Relaxed crystal structures

Pb2MgTeO6 (Fm-3m), relaxed in PBE:
{"group": "Fm-3m", "cell": {"a": 8.08}, "sites": [["Pb", "8c", 0.25, 0.25, 0.25], ["Mg", "4a", 0, 0, 0], ["Te", "4b", 0.5, 0.5, 0.5], ["O", "24e", 0.2591, 0, 0]]}

Ca2MgTeO6 (P21/c), relaxed in PBE:
{"group": "P2_1/n", "cell": {"a": 5.488, "b": 5.628, "c": 7.825, "beta": 89.84}, "sites": [["Ca", "4e", 0.9877, 0.0498, 0.2483], ["Mg", "2c", 0.5, 0, 0.5], ["Te", "2b", 0.5, 0, 0], ["O", "4e", 0.0927, 0.4678, 0.2601], ["O", "4e", 0.6915, 0.2838, 0.0515], ["O", "4e", 0.7135, 0.3044, 0.4545]]}

MgTeO3 (Pnma), relaxed in PBE:
{"group": "Pnma", "cell": {"a": 6.04, "b": 7.716, "c": 5.352}, "sites": [["Mg", "4b", 0, 0, 0.5], ["Te", "4c", -0.0111, 0.25, 0.988], ["O", "4c", 0.0551, 0.25, 0.3404], ["O", "8d", 0.1807, 0.0675, 0.855]]}

MgTeO3 (R-3), relaxed in PBE:
{"group": "R-3", "cell": {"a": 5.198, "c": 22.61}, "sites": [["Mg", "6c", 0, 0, 0.3334], ["Te", "6c", 0, 0, 0.0877], ["O", "18f", 0.3286, 0.0002, 0.0517]]}

MgZn(TeO3)2 (R3), relaxed in PBE:
{"group": "R3", "cell": {"a": 5.203, "c": 22.538}, "sites": [["Mg", "3a", 0, 0, 0.3334], ["Zn", "3a", 0, 0, 0.6666], ["Te", "3a", 0, 0, 0.0886], ["Te", "3a", 0, 0, 0.9114], ["O", "9b", 0.3275, -0.003, 0.0526], ["O", "9b", 0.6694, -0.0033, 0.9474]]}

CaMg(TeO3)2 (R3), relaxed in PBE:
{"group": "R3", "cell": {"a": 5.432, "c": 21.987}, "sites": [["Mg", "3a", 0, 0, 0.3334], ["Ca", "3a", 0, 0, 0.6663], ["Te", "3a", 0, 0, 0.0926], ["Te", "3a", 0, 0, 0.9071], ["O", "9b", 0.3, -0.0275, 0.0556], ["O", "9b", 0.6719, -0.0287, 0.9439]]}

MgTeO3 (P-31m), relaxed in PBE:
{"group": "P-31m", "cell": {"a": 5.196, "c": 8.997}, "sites": [["Mg", "2c", "1/3", "2/3", 0], ["Te", "2e", 0, 0, 0.2203], ["O", "6k", 0.3285, 0, 0.13]]}

Ba2MgTeO6 (Fm-3m), relaxed in PBE:
{"group": "Fm-3m", "cell": {"a": 8.217}, "sites": [["Ba", "8c", 0.25, 0.25, 0.25], ["Mg", "4a", 0, 0, 0], ["Te", "4b", 0.5, 0.5, 0.5], ["O", "24e", 0.2611, 0, 0]]}
